Relaxed point defects in RuMg8Tl3F27N6H24 (P1)

Each is one defect in a periodic cell, named by the atoms that it adds and removes. Nearby atoms may have rearranged, and its site needn't be the most stable one. Unless it was free, the lattice is the bulk crystal's, which may come from another functional.

One interstitial N atom (F27H24Mg8N7RuTl3, charge +3), loosely relaxed in r2SCAN:
70
Lattice="3.6363 2.3782 7.9669 9.0947 0.0415 -0.0144 3.6762 8.3855 -0.0367" pbc="T T T"
F 10.839 4.249 -0.011
H 9.085 3.882 0.21
F 5.39 7.69 0.291
H 2.942 2.241 0.434
N 8.149 3.526 0.437
F 11.887 6.868 0.746
Mg 7.411 6.771 0.829
F 5.458 2.597 0.867
H 8.241 2.693 1.017
H 7.605 4.221 0.968
H 2.469 0.872 1.261
N 2.741 1.847 1.359
F 9.161 6.027 1.387
F 9.096 1.015 1.544
F 6.403 5.224 1.715
H 1.996 2.386 1.816
Mg 10.876 5.141 1.755
H 3.575 1.891 1.952
H 4.084 6.741 2.192
Tl 9.98 8.602 2.249
F 3.591 4.345 2.362
F 7.209 7.826 2.514
Mg 5.54 3.614 2.595
F 10.123 3.558 2.776
H 5.496 7.439 2.782
N 4.6 7.003 3.033
F 7.342 2.835 3.098
H 8.549 5.784 3.093
F 4.517 2.058 3.572
F 11.032 6.013 3.589
H 4.813 6.154 3.567
H 13.116 7.683 3.582
Mg 9.12 2.06 3.689
H 7.812 4.456 3.768
N 8.177 5.395 3.965
F 10.936 1.285 4.079
H 7.437 6.008 4.329
Mg 7.302 8.713 4.301
F 11.908 8.754 4.313
F 5.283 4.61 4.404
Tl 11.983 4.075 4.614
H 8.926 5.335 4.661
F 9.117 7.939 4.706
H 5.861 2.035 4.865
F 6.382 7.177 5.218
Mg 10.885 7.229 5.247
H 7.35 2.568 5.449
F 9.057 3.051 5.383
H 13.974 9.116 5.645
N 6.427 2.2 5.702
F 12.665 6.316 5.709
F 10.036 5.519 6.136
Mg 5.453 5.7 6.158
F 7.656 9.604 6.173
H 10.23 9.709 6.184
H 5.957 2.893 6.287
N 11.529 2.62 6.379
H 13.035 7.999 6.452
N 13.557 8.871 6.553
F 7.141 4.838 6.659
H 12.921 9.617 6.866
F 4.567 3.982 7.032
F 10.859 8.217 7.016
Mg 8.851 4.057 7.076
H 14.29 8.727 7.248
H 11.271 5.692 7.542
Tl 8.247 7.284 7.487
F 10.874 3.434 7.56
Ru 3.635 2.403 7.84
F 11.878 10.744 7.887

One interstitial N atom (F27H24Mg8N7RuTl3, charge -1), loosely relaxed in r2SCAN:
70
Lattice="3.6363 2.3782 7.9669 9.0947 0.0415 -0.0144 3.6762 8.3855 -0.0367" pbc="T T T"
F 8.252 8.404 -0.034
H 9.251 3.821 0.115
N 8.319 3.487 0.392
F 5.593 7.713 0.364
F 4.492 3.189 0.485
H 3.158 2.441 0.816
Mg 7.329 6.805 0.81
H 2.495 0.863 0.916
H 7.81 4.201 0.923
F 6.359 2.077 1.034
H 8.392 2.656 0.985
F 11.75 6.477 1.016
F 9.076 5.925 1.345
N 2.643 1.755 1.399
F 6.407 5.134 1.604
H 1.749 2.139 1.698
F 9.082 1.142 1.791
Mg 10.911 5.015 1.853
H 3.232 1.618 2.221
H 3.942 6.772 2.158
Tl 10.165 8.336 2.24
Mg 5.469 3.45 2.313
F 3.576 4.296 2.443
F 7.255 7.735 2.583
F 9.971 3.53 2.689
H 5.43 7.374 2.7
H 8.554 5.699 3.007
N 4.549 6.933 2.977
F 7.323 2.884 3.225
F 4.631 1.884 3.362
H 4.764 6.03 3.435
Mg 9.094 2.012 3.64
F 10.917 6.061 3.637
H 13.15 7.592 3.618
H 7.744 4.445 3.767
N 8.2 5.361 3.908
F 5.509 9.539 4.002
F 5.422 4.662 4.296
H 7.528 6.026 4.297
Mg 7.373 8.733 4.298
F 11.945 8.724 4.405
H 8.967 5.254 4.57
H 6.033 2.046 4.782
Tl 11.943 3.858 4.794
F 9.16 7.93 4.799
F 6.431 7.199 5.186
Mg 10.95 7.158 5.294
F 9.132 2.972 5.384
H 7.435 2.569 5.54
N 6.496 2.174 5.682
F 12.813 6.437 5.75
H 14.176 9.25 5.775
F 7.47 9.885 5.88
Mg 5.609 5.615 6.069
H 10.258 9.667 6.136
H 5.959 2.842 6.25
F 7.35 4.772 6.263
F 10.108 5.573 6.271
H 13.294 7.996 6.422
N 13.709 8.914 6.627
H 12.983 9.592 6.889
F 5.045 3.998 7.038
F 10.973 8.228 7.003
Mg 8.954 4.173 7.24
Tl 8.136 7.738 7.411
H 14.374 8.834 7.409
N 10.993 2.822 7.529
H 11.383 5.635 7.54
Ru 12.575 2.775 7.696
F 5.45 6.503 7.932

One interstitial N atom (F27H24Mg8N7RuTl3, charge -2, atomic moments summing to 0.8 μB), loosely relaxed in r2SCAN:
70
Lattice="3.6363 2.3782 7.9669 9.0947 0.0415 -0.0144 3.6762 8.3855 -0.0367" pbc="T T T"
F 10.689 4.229 -0.003
H 9.123 3.827 0.172
N 8.216 3.431 0.485
F 5.722 7.607 0.482
H 3.037 2.308 0.749
F 11.817 6.553 0.94
Mg 7.433 6.809 0.855
F 5.682 2.578 1.023
H 7.685 4.108 1.047
H 2.478 0.734 1.088
H 8.4 2.59 1.051
F 9.178 6.023 1.338
N 2.626 1.679 1.474
H 1.716 2.031 1.761
Mg 10.963 5.059 1.794
F 6.531 5.184 1.771
F 9.08 1.199 1.987
Tl 10.272 8.606 2.064
F 3.69 4.273 2.168
H 3.963 6.867 2.151
H 3.259 1.668 2.271
F 7.35 7.749 2.632
Mg 5.511 3.589 2.661
F 10.01 3.596 2.708
H 5.449 7.425 2.676
H 8.719 5.828 2.954
N 4.56 7.021 2.977
F 7.329 2.889 3.25
F 4.62 1.936 3.545
H 4.739 6.134 3.476
F 11.03 6.15 3.536
H 13.17 7.714 3.59
Mg 9.14 2.033 3.69
H 7.967 4.507 3.683
N 8.34 5.451 3.825
F 5.593 9.494 4.08
H 7.581 6.04 4.173
F 5.316 4.726 4.267
Mg 7.435 8.668 4.355
H 9.057 5.416 4.55
F 11.987 8.742 4.458
Tl 11.883 3.868 4.829
F 9.24 7.909 4.792
H 5.917 1.759 4.912
F 6.549 7.099 5.262
Mg 11.033 7.156 5.267
F 9.296 2.89 5.375
H 7.238 2.599 5.498
N 6.454 1.988 5.747
F 7.354 4.327 5.698
F 12.825 6.416 5.755
H 14.218 9.238 5.755
F 7.569 9.636 6.022
Mg 5.803 5.506 6.195
F 10.011 5.632 6.161
H 10.439 9.527 6.19
H 5.875 2.552 6.379
H 13.378 7.998 6.495
N 13.783 8.932 6.636
H 13.061 9.616 6.886
F 5.01 3.926 7.021
Mg 8.831 4.141 7.058
F 11.076 8.163 7.053
Ru 12.328 2.853 7.322
H 14.472 8.899 7.401
N 10.76 3.248 7.619
F 7.34 5.42 7.604
H 11.274 5.552 7.65
Tl 8.353 7.683 7.626
F 11.87 10.772 7.888

One interstitial N atom (F27H24Mg8N7RuTl3, charge -4, atomic moments summing to 1 μB), loosely relaxed in r2SCAN:
70
Lattice="3.6363 2.3782 7.9669 9.0947 0.0415 -0.0144 3.6762 8.3855 -0.0367" pbc="T T T"
Ru 9.099 0.06 0.044
F 10.932 4.229 -0.001
F 4.622 0.048 0.061
H 9.198 3.749 0.168
H 2.997 2.402 0.323
N 8.296 3.33 0.426
F 5.731 7.585 0.602
H 2.51 0.885 0.893
H 8.494 2.452 0.934
F 5.545 2.622 0.909
Mg 7.446 6.731 0.881
H 7.768 3.982 1.016
F 11.794 6.455 1.089
N 2.785 1.845 1.15
F 9.203 5.758 1.36
H 2 2.243 1.669
H 3.578 1.794 1.792
F 6.544 5.14 1.798
F 9.119 1.246 1.979
Mg 10.967 5.012 1.969
Tl 10.319 8.546 2.081
H 4.021 6.844 2.17
F 3.678 4.231 2.282
Mg 5.506 3.613 2.619
F 7.96 7.509 2.583
F 10.044 3.522 2.748
H 5.267 7.756 2.953
F 6.115 8.857 2.989
F 7.317 2.913 3.125
H 8.568 5.82 3.123
N 4.513 6.993 3.056
F 4.728 1.923 3.374
H 4.895 6.114 3.412
F 10.97 6.16 3.63
Mg 9.018 2.1 3.74
H 12.935 7.392 3.717
H 7.879 4.468 3.847
N 8.304 5.383 4.011
F 5.535 4.707 4.314
Mg 7.483 8.697 4.298
F 11.828 8.783 4.41
H 7.622 6.002 4.464
H 9.122 5.286 4.611
F 10.505 1.577 4.736
F 9.217 7.845 4.84
H 6.163 2.191 4.871
F 6.485 7.101 5.115
Tl 12.112 3.446 5.218
F 8.917 3.277 5.379
Mg 10.986 7.24 5.362
N 6.442 2.176 5.844
F 12.857 6.595 5.752
H 7.427 2.393 5.859
H 14.035 9.373 5.976
Mg 5.545 5.719 6.088
H 8.491 9.805 6.087
N 7.476 9.664 6.162
H 5.972 2.96 6.289
F 10.117 5.639 6.25
F 7.344 5.009 6.656
H 13.257 8.125 6.833
N 13.719 9.026 6.925
F 4.797 4.28 7.019
Mg 9.042 4.137 7.117
F 11.1 8.07 7.172
H 13.055 9.72 7.283
Tl 8.191 7.733 7.438
F 10.72 3.283 7.485
H 11.38 5.519 7.55
H 14.512 8.965 7.569

One interstitial Mg atom (F27H24Mg9N6RuTl3, charge +2), loosely relaxed in r2SCAN:
70
Lattice="3.6363 2.3782 7.9669 9.0947 0.0415 -0.0144 3.6762 8.3855 -0.0367" pbc="T T T"
Ru 12.754 8.42 -0.04
H 9.068 3.741 0.188
N 8.132 3.394 0.42
F 5.565 7.632 0.423
H 3.117 2.316 0.525
H 8.246 2.507 0.923
F 5.425 2.603 0.881
F 11.843 6.73 0.938
Mg 7.321 6.791 0.876
H 2.376 0.924 1.016
H 7.641 4.077 1.01
N 2.723 1.835 1.337
F 9.078 6.006 1.38
H 1.96 2.393 1.744
Mg 10.797 5.146 1.702
F 9.058 1.125 1.802
F 6.383 5.182 1.776
H 3.456 1.707 2.043
H 4.103 6.89 2.131
Tl 10.02 8.597 2.148
F 3.629 4.451 2.309
H 5.322 7.921 2.55
Mg 5.532 3.532 2.586
F 7.26 7.82 2.597
F 10.037 3.577 2.658
N 4.659 7.239 2.929
H 8.532 5.771 3.095
F 7.276 2.859 3.175
H 5.298 6.549 3.342
F 4.545 1.988 3.549
F 11.036 6.155 3.547
Mg 9.046 2.045 3.562
H 13.151 7.783 3.599
H 7.836 4.444 3.811
Mg 12.665 5.337 3.996
N 8.22 5.379 3.99
F 14.554 9.596 4.045
F 5.325 4.682 4.345
H 7.507 5.991 4.405
Mg 7.322 8.67 4.365
F 11.924 8.731 4.375
H 9.005 5.312 4.646
F 9.105 7.948 4.811
H 5.783 1.987 4.925
Tl 11.604 3.316 5.221
F 6.36 7.089 5.202
Mg 10.857 7.298 5.331
F 9.051 2.981 5.353
H 7.227 2.608 5.521
F 12.748 6.374 5.597
H 13.813 9.085 5.682
N 6.323 2.196 5.771
F 7.297 9.615 6.135
Mg 5.537 5.6 6.244
F 10.042 5.579 6.171
H 10.174 9.724 6.269
H 5.79 2.851 6.357
F 7.262 4.812 6.664
N 13.618 8.977 6.683
H 13.299 8.027 6.859
H 12.894 9.645 6.992
F 4.61 4.015 7.055
Mg 8.983 3.991 7.134
F 10.906 8.203 7.067
H 14.472 9.134 7.228
H 11.216 5.625 7.533
Tl 8.24 7.397 7.501
F 10.774 3.179 7.551
F 14.439 6.619 7.925
F 11.847 10.731 7.909

One interstitial Ru atom (F27H24Mg8N6Ru2Tl3, charge +2), loosely relaxed in r2SCAN:
70
Lattice="3.6363 2.3782 7.9669 9.0947 0.0415 -0.0144 3.6762 8.3855 -0.0367" pbc="T T T"
F 10.843 4.238 -0.031
H 9.062 3.795 0.166
N 8.147 3.415 0.426
F 5.549 7.628 0.397
H 3.115 2.252 0.494
H 8.302 2.532 0.926
F 5.462 2.586 0.875
F 11.829 6.743 0.881
Mg 7.318 6.784 0.859
H 7.653 4.08 1.032
H 2.377 0.893 1.077
N 2.728 1.82 1.337
F 9.072 6.001 1.371
H 1.968 2.4 1.715
Mg 10.8 5.133 1.707
F 9.064 1.114 1.763
F 6.367 5.178 1.783
H 3.464 1.736 2.045
H 4.096 7.038 2.065
Tl 10.038 8.588 2.135
F 3.627 4.335 2.179
Mg 5.546 3.503 2.589
F 7.211 7.818 2.586
F 10.036 3.567 2.65
H 5.489 7.777 2.654
N 4.635 7.245 2.918
H 8.55 5.762 3.092
F 7.304 2.829 3.155
H 5.124 6.409 3.313
F 4.555 1.967 3.543
Mg 9.075 2.042 3.547
F 10.919 6.194 3.507
H 13.157 7.834 3.578
H 7.833 4.437 3.792
Ru 3.638 5.296 4.007
N 8.211 5.373 3.978
F 10.923 1.29 4.101
F 5.494 4.525 4.436
H 7.477 5.978 4.365
Mg 7.334 8.669 4.358
F 11.946 8.726 4.367
H 8.978 5.316 4.654
F 9.104 7.942 4.796
H 5.82 1.981 4.923
Tl 11.68 3.366 5.224
F 6.352 7.091 5.188
F 9.136 3.005 5.329
Mg 10.849 7.279 5.319
H 7.27 2.593 5.502
H 13.956 9.222 5.717
N 6.371 2.181 5.764
F 12.741 6.43 5.766
F 7.308 9.647 6.094
F 10.054 5.566 6.161
Mg 5.559 5.602 6.256
H 10.224 9.706 6.257
H 5.852 2.841 6.355
H 13.209 8.049 6.607
F 7.287 4.816 6.68
N 13.628 8.977 6.657
H 12.927 9.656 6.989
F 4.639 4.015 7.068
Mg 8.998 3.993 7.122
F 10.892 8.206 7.053
H 14.414 8.959 7.314
F 10.784 3.19 7.498
Tl 8.235 7.397 7.503
H 11.213 5.632 7.555
Ru 12.72 2.418 7.928
F 11.857 10.728 7.899

One interstitial Ru atom (F27H24Mg8N6Ru2Tl3, charge +1, atomic moments summing to 0.9 μB), loosely relaxed in r2SCAN:
70
Lattice="3.6363 2.3782 7.9669 9.0947 0.0415 -0.0144 3.6762 8.3855 -0.0367" pbc="T T T"
F 10.847 4.225 -0.024
H 9.066 3.797 0.163
N 8.155 3.407 0.42
F 5.59 7.621 0.377
H 3.111 2.262 0.51
H 8.314 2.524 0.919
F 5.455 2.583 0.896
F 11.806 6.722 0.874
Mg 7.338 6.769 0.862
H 7.647 4.064 1.023
H 2.377 0.888 1.055
N 2.724 1.809 1.343
F 9.089 5.979 1.366
H 1.961 2.379 1.728
Mg 10.835 5.125 1.727
F 9.042 1.153 1.771
F 6.4 5.169 1.776
H 4.126 7.144 1.986
H 3.458 1.714 2.051
F 3.635 4.315 2.151
Tl 10.037 8.591 2.153
Mg 5.518 3.527 2.61
F 7.29 7.805 2.595
H 5.507 7.883 2.606
F 10.02 3.563 2.651
N 4.668 7.341 2.833
F 7.289 2.833 3.14
H 8.557 5.757 3.095
H 5.058 6.452 3.232
F 4.558 1.941 3.541
F 10.895 6.224 3.496
H 13.174 7.885 3.501
Mg 9.058 2.042 3.568
H 7.83 4.436 3.795
Ru 3.653 5.327 4.005
N 8.21 5.371 3.979
F 14.571 9.589 4.014
H 7.474 5.98 4.359
Mg 7.332 8.666 4.382
F 11.912 8.748 4.375
F 5.549 4.495 4.465
H 8.97 5.313 4.662
F 9.115 7.928 4.815
H 5.799 1.977 4.92
Tl 11.638 3.348 5.218
F 6.378 7.081 5.21
F 8.994 2.996 5.345
Mg 10.879 7.26 5.312
H 7.242 2.592 5.523
H 13.982 9.244 5.707
N 6.338 2.174 5.768
F 12.752 6.469 5.802
Mg 5.537 5.586 6.243
F 10.025 5.568 6.18
F 7.365 9.574 6.155
H 10.186 9.696 6.255
H 5.803 2.824 6.355
H 13.245 8.052 6.58
N 13.65 8.987 6.643
F 7.28 4.814 6.715
H 12.94 9.656 6.973
F 4.643 4.004 7.096
Mg 9.009 3.982 7.139
F 10.906 8.198 7.053
H 14.432 8.982 7.306
H 11.232 5.617 7.544
Tl 8.236 7.378 7.518
F 10.776 3.188 7.616
F 11.863 10.718 7.912
Ru 16.394 10.791 7.908

One interstitial H atom (F27H25Mg8N6RuTl3, charge +1), loosely relaxed in r2SCAN:
70
Lattice="3.6363 2.3782 7.9669 9.0947 0.0415 -0.0144 3.6762 8.3855 -0.0367" pbc="T T T"
H 9.137 3.817 0.196
N 8.212 3.422 0.404
H 3.105 2.234 0.466
F 5.646 7.797 0.502
F 5.503 2.649 0.813
Mg 7.384 6.786 0.843
H 8.331 2.556 0.934
F 11.712 6.879 0.924
H 7.662 4.086 0.966
H 2.452 0.9 1.215
F 9.126 5.984 1.349
N 2.782 1.86 1.362
F 9.105 0.972 1.722
H 2.022 2.443 1.735
F 6.428 5.188 1.673
Mg 10.906 5.16 1.782
H 3.551 1.864 2.039
F 3.679 4.413 2.127
H 4.048 6.764 2.241
Tl 10.019 8.597 2.207
F 10.024 3.545 2.599
Mg 5.505 3.638 2.607
F 7.283 7.774 2.606
H 5.502 7.381 2.817
F 7.316 2.849 3.087
H 8.576 5.76 3.064
N 4.598 6.969 3.076
F 4.591 2.011 3.489
F 10.937 6.2 3.508
Mg 9.106 2.014 3.557
H 4.769 6.096 3.589
H 13.157 7.667 3.644
H 7.829 4.451 3.773
N 8.208 5.389 3.947
F 14.581 9.606 3.953
H 7.475 6.01 4.309
Mg 7.31 8.746 4.339
F 11.907 8.777 4.35
F 5.451 4.636 4.386
H 8.962 5.335 4.638
Tl 11.842 3.86 4.761
F 9.111 7.987 4.841
H 5.857 2.023 4.875
Mg 10.944 7.224 5.231
F 9.05 3.014 5.305
F 6.438 7.167 5.271
H 7.321 2.593 5.475
N 6.411 2.184 5.722
H 14.073 9.335 5.684
F 12.759 6.448 5.757
F 7.274 9.946 5.96
Mg 5.488 5.62 6.15
F 10.014 5.59 6.183
H 10.255 9.68 6.171
H 5.901 2.828 6.332
H 13.264 8.046 6.368
N 13.67 8.971 6.556
F 7.289 4.837 6.683
H 12.946 9.611 6.907
F 10.88 8.222 7.016
F 4.618 3.895 7.058
Mg 9.087 3.947 7.075
H 14.391 8.884 7.273
F 10.952 3.125 7.456
H 11.34 5.614 7.502
Tl 8.286 7.195 7.474
H 7.791 9.2 7.665
F 14.528 6.613 7.928
Ru 7.357 10.694 7.898
F 11.932 10.726 7.882

One interstitial H atom (F27H25Mg8N6RuTl3, charge -1), loosely relaxed in r2SCAN:
70
Lattice="3.6363 2.3782 7.9669 9.0947 0.0415 -0.0144 3.6762 8.3855 -0.0367" pbc="T T T"
H 9.106 3.854 0.148
H 2.983 2.284 0.42
N 8.215 3.404 0.389
F 5.534 7.506 0.388
F 5.536 2.64 0.832
F 11.857 6.69 0.801
H 8.424 2.531 0.887
Mg 7.318 6.77 0.858
H 1.957 1.148 1.028
H 7.64 4.023 0.979
N 2.68 1.821 1.269
F 9.12 6.015 1.357
F 6.44 5.094 1.658
F 9.093 1.136 1.779
Mg 10.912 5.145 1.771
H 3.882 1.158 1.868
H 2.269 2.515 1.888
Tl 10.24 8.562 2.121
H 4.568 0.81 2.219
F 3.644 4.382 2.178
H 3.994 6.835 2.166
Mg 5.448 3.599 2.608
F 9.978 3.647 2.682
F 7.079 7.472 2.712
H 5.47 7.309 2.837
N 4.509 6.983 3.036
F 7.285 2.856 3.132
H 8.577 5.738 3.088
H 4.59 6.095 3.544
F 10.967 6.177 3.511
Mg 9.11 2.063 3.553
H 13.096 7.707 3.594
F 4.636 2.206 3.828
H 7.797 4.454 3.799
F 10.913 1.259 4.021
N 8.2 5.382 3.971
F 5.437 4.72 4.345
H 7.475 6.022 4.31
Mg 7.337 8.775 4.254
F 11.923 8.81 4.39
H 8.948 5.316 4.666
F 9.148 7.991 4.723
Tl 11.86 3.8 4.87
H 5.762 2.145 5.002
Mg 10.937 7.224 5.224
F 9.025 3.026 5.313
F 6.418 7.178 5.268
H 7.305 2.582 5.546
F 12.754 6.491 5.727
H 14.093 9.361 5.687
N 6.39 2.213 5.821
Mg 5.483 5.637 6.133
F 10.02 5.606 6.14
F 7.318 9.67 6.084
H 10.207 9.681 6.216
H 13.283 8.085 6.377
H 5.955 2.841 6.5
F 7.276 4.822 6.595
N 13.696 9.005 6.564
H 12.976 9.647 6.927
F 4.564 4.026 6.953
F 10.915 8.19 7.002
Mg 9.027 3.993 7.105
H 14.439 8.912 7.26
F 10.836 3.242 7.435
H 11.321 5.576 7.506
Tl 8.22 7.376 7.46
F 11.912 10.667 7.832
Ru 3.631 2.37 7.922
F 14.472 6.655 7.903

One interstitial Tl atom (F27H24Mg8N6RuTl4, charge +3), loosely relaxed in r2SCAN:
70
Lattice="3.6363 2.3782 7.9669 9.0947 0.0415 -0.0144 3.6762 8.3855 -0.0367" pbc="T T T"
Ru 3.691 8.372 -0.001
H 9.14 3.672 0.208
N 8.161 3.433 0.399
F 5.53 7.674 0.363
H 3.115 2.345 0.493
F 11.855 6.798 0.822
F 5.453 2.631 0.924
H 8.142 2.566 0.937
H 7.702 4.181 0.937
Mg 7.342 6.817 0.854
H 2.418 0.964 1.069
N 2.773 1.884 1.339
F 9.1 6.034 1.333
Mg 10.843 5.249 1.599
F 9.109 1.122 1.722
F 6.467 5.225 1.722
H 2.029 2.457 1.758
H 3.536 1.781 2.015
F 3.713 4.543 2.094
H 4.258 6.559 2.26
Tl 9.975 8.631 2.269
H 5.375 7.762 2.522
F 7.284 7.857 2.549
Mg 5.655 3.626 2.57
F 10.164 3.65 2.692
N 4.694 7.148 2.974
F 7.382 2.889 3.148
H 8.607 5.805 3.098
F 11.027 6.323 3.417
Mg 9.121 2.065 3.511
H 13.079 7.745 3.46
F 4.535 2.079 3.609
H 5.24 6.587 3.635
H 7.915 4.462 3.782
N 8.276 5.402 3.98
F 14.63 9.63 4.078
Tl 12.263 4.674 4.194
F 5.478 4.689 4.331
Mg 7.4 8.624 4.326
H 7.528 5.987 4.369
F 11.998 8.82 4.365
H 9.036 5.354 4.666
F 9.17 7.934 4.799
H 5.786 2.062 4.918
F 6.413 7.121 5.195
Mg 10.95 7.347 5.284
F 9.178 2.96 5.402
H 7.284 2.581 5.465
F 12.778 6.436 5.613
N 6.373 2.218 5.746
Tl 11.451 2.815 5.704
H 13.426 8.795 5.701
F 10.138 5.49 6.132
Mg 5.549 5.64 6.201
F 7.495 9.433 6.247
H 10.191 9.727 6.221
H 5.915 2.897 6.362
F 7.262 4.811 6.65
N 13.515 8.873 6.72
F 10.922 8.232 7.035
H 14.489 8.908 7.037
F 4.617 4.003 7.07
H 13.119 8.025 7.125
H 12.954 9.668 7.083
Mg 8.949 4.043 7.2
H 11.279 5.676 7.488
Tl 8.341 7.291 7.479
F 10.732 3.22 7.874
F 14.464 6.61 7.907
F 11.861 10.749 7.889

One interstitial Tl atom (F27H24Mg8N6RuTl4, charge +1), loosely relaxed in r2SCAN:
70
Lattice="3.6363 2.3782 7.9669 9.0947 0.0415 -0.0144 3.6762 8.3855 -0.0367" pbc="T T T"
F 8.274 8.386 0.017
N 8.302 3.546 0.303
H 3.095 2.25 0.453
F 5.56 7.623 0.455
F 5.361 2.803 0.748
H 8.87 2.84 0.78
Mg 7.275 6.761 0.834
F 11.765 6.78 0.906
H 7.685 4.05 0.957
H 2.447 0.869 1.132
N 2.805 1.807 1.329
F 9.066 5.83 1.306
Tl 7.011 1.187 1.469
F 6.454 5.168 1.741
F 9.411 1.107 1.829
H 2.058 2.351 1.771
Mg 10.941 5.07 1.761
H 3.598 1.754 1.974
F 3.646 4.359 2.195
H 3.932 6.803 2.216
F 10.007 3.562 2.647
Mg 5.44 3.698 2.646
F 7.009 7.764 2.666
H 5.368 7.391 2.851
Tl 9.474 7.673 2.854
H 8.294 5.317 3.079
N 4.454 6.983 3.078
F 7.284 2.956 3.193
F 4.603 1.91 3.488
Mg 9.113 2.037 3.623
H 4.599 6.11 3.592
H 13.005 7.678 3.64
F 11.031 5.991 3.653
N 8.092 5.296 4.082
F 14.525 9.655 4.091
H 7.674 4.382 4.263
F 11.79 8.761 4.347
F 5.41 4.644 4.397
H 7.416 6.025 4.354
Mg 7.155 8.778 4.46
H 8.949 5.388 4.641
Tl 11.911 3.788 4.8
H 5.798 2.041 4.863
F 9.018 7.958 5.157
F 8.907 2.981 5.323
F 6.367 7.148 5.252
Mg 10.986 7.192 5.406
H 7.251 2.477 5.583
N 6.287 2.167 5.755
F 12.788 6.505 5.787
H 14.05 9.483 5.814
F 7.282 9.749 6.117
Mg 5.474 5.626 6.167
F 10.015 5.586 6.166
H 9.993 9.658 6.214
H 5.781 2.862 6.315
H 13.32 8.111 6.405
F 7.226 4.81 6.63
N 13.664 9.044 6.655
F 4.639 4.018 7.039
Mg 8.975 4.024 6.979
H 12.906 9.627 7.03
F 10.887 3.204 7.074
F 10.942 8.225 7.069
H 14.397 8.967 7.366
H 11.384 5.513 7.51
Tl 8.137 7.432 7.562
Ru 3.685 2.384 7.921
H 12.602 6.592 7.876
F 14.554 6.611 7.931

F in place of one N atom (F28H24Mg8N5RuTl3, charge +2), loosely relaxed in r2SCAN:
69
Lattice="3.6363 2.3782 7.9669 9.0947 0.0415 -0.0144 3.6762 8.3855 -0.0367" pbc="T T T"
F 10.822 4.266 -0.025
F 8.236 8.271 -0.018
Ru 12.7 8.413 -0.046
H 9.114 3.859 0.192
H 3.015 2.19 0.411
N 8.223 3.382 0.393
F 5.482 7.617 0.454
H 7.535 4.021 0.811
Mg 7.203 6.809 0.84
F 5.497 2.632 0.85
F 11.715 6.74 0.873
H 8.426 2.586 1.015
H 2.303 0.867 1.137
N 2.713 1.792 1.308
H 2.017 2.41 1.741
F 6.407 5.177 1.677
F 9.026 1.169 1.825
Mg 10.997 5.13 1.85
F 8.975 5.9 1.752
H 3.521 1.712 1.928
Tl 10.136 8.621 2.114
F 3.652 4.38 2.163
H 4.064 6.87 2.165
Mg 5.393 3.702 2.565
F 7.279 7.79 2.604
F 10.076 3.57 2.672
H 8.663 5.764 2.71
H 5.498 7.408 2.843
N 4.569 7.018 3.042
F 7.41 3.231 3.242
F 4.685 2.04 3.471
H 4.674 6.124 3.536
F 10.971 6.217 3.529
Mg 9.283 2.016 3.63
H 7.708 4.106 3.608
H 13.123 7.717 3.601
F 8.199 5.413 3.945
F 5.599 9.533 4.023
Mg 7.462 8.856 4.281
F 11.942 8.878 4.349
F 5.419 4.65 4.374
H 7.228 6.28 4.525
F 9.18 8.009 4.771
H 5.832 2.068 4.904
Tl 11.909 3.764 4.877
H 9.185 5.465 5.023
F 6.64 6.903 5.035
Mg 11.017 7.348 5.172
F 9.002 3.023 5.332
H 7.28 2.583 5.587
F 12.773 6.485 5.733
H 14.156 9.345 5.748
N 6.352 2.186 5.779
F 9.748 5.567 5.834
F 7.327 9.678 6.091
Mg 5.409 5.508 6.212
H 10.151 9.662 6.2
H 5.813 2.807 6.392
H 13.313 8.056 6.413
N 13.7 8.991 6.597
F 7.225 4.798 6.697
H 12.939 9.625 6.872
F 10.917 8.176 7.03
F 4.571 3.981 7.071
Mg 8.947 3.891 7.156
F 10.802 3.299 7.422
H 14.389 8.952 7.358
H 11.492 5.373 7.494
Tl 8.189 7.471 7.547

F in place of one Mg atom (F28H24Mg7N6RuTl3, charge -3), loosely relaxed in r2SCAN:
69
Lattice="3.6363 2.3782 7.9669 9.0947 0.0415 -0.0144 3.6762 8.3855 -0.0367" pbc="T T T"
F 10.835 4.135 0.018
Ru 9.052 0.083 0.066
H 9.139 3.737 0.16
N 8.212 3.316 0.299
F 5.571 7.595 0.296
Mg 7.378 6.643 0.538
F 5.383 2.604 0.808
H 7.6 3.974 0.793
H 8.331 2.466 0.862
F 11.802 6.799 0.956
H 2.42 0.851 1.122
H 3.534 2.073 1.247
F 9.163 5.874 1.197
F 6.419 5.113 1.337
N 2.771 1.594 1.728
F 8.927 1.211 1.849
Mg 10.938 5.169 1.759
H 2.023 2.271 1.875
F 3.665 4.485 2.127
F 7.299 7.291 2.25
Mg 5.497 3.854 2.422
H 4.107 7.137 2.375
Tl 9.536 8.646 2.471
F 9.991 3.641 2.651
H 5.792 7.188 2.689
H 3.164 1.091 2.842
F 7.284 3.127 2.918
H 8.481 5.57 3.007
N 4.827 7.237 3.093
Mg 8.806 2.187 3.54
F 4.911 2.506 3.53
F 10.956 6.139 3.473
H 4.764 8.168 3.549
H 4.735 6.499 3.795
F 7.218 9.042 3.796
N 8.182 5.603 3.985
H 7.293 5.094 4.098
F 10.357 1.356 4.153
H 8.012 6.584 4.24
F 5.585 4.813 4.279
F 11.677 8.837 4.284
H 8.907 5.219 4.595
H 5.719 2.431 4.847
Tl 11.932 3.317 4.754
F 9.354 7.831 4.957
Mg 11.093 7.092 5.164
F 8.833 3.111 5.299
F 6.31 7.028 5.51
H 13.896 9.221 5.565
H 9.913 9.445 5.56
N 6.244 2.084 5.681
H 7.204 2.44 5.688
F 12.81 6.32 5.655
F 10.083 5.454 6.121
Mg 5.486 5.48 6.2
F 7.327 9.741 6.29
H 5.77 2.348 6.546
N 13.786 8.99 6.576
F 7.233 4.709 6.678
H 13.535 8.009 6.679
F 11.139 8.061 6.877
F 4.556 3.974 7.018
H 14.686 9.158 7.029
H 13.077 9.594 7.005
Mg 9.018 3.99 7.074
Tl 8.091 7.451 7.176
H 11.411 5.464 7.369
F 10.762 3.188 7.546
F 11.886 10.656 7.76
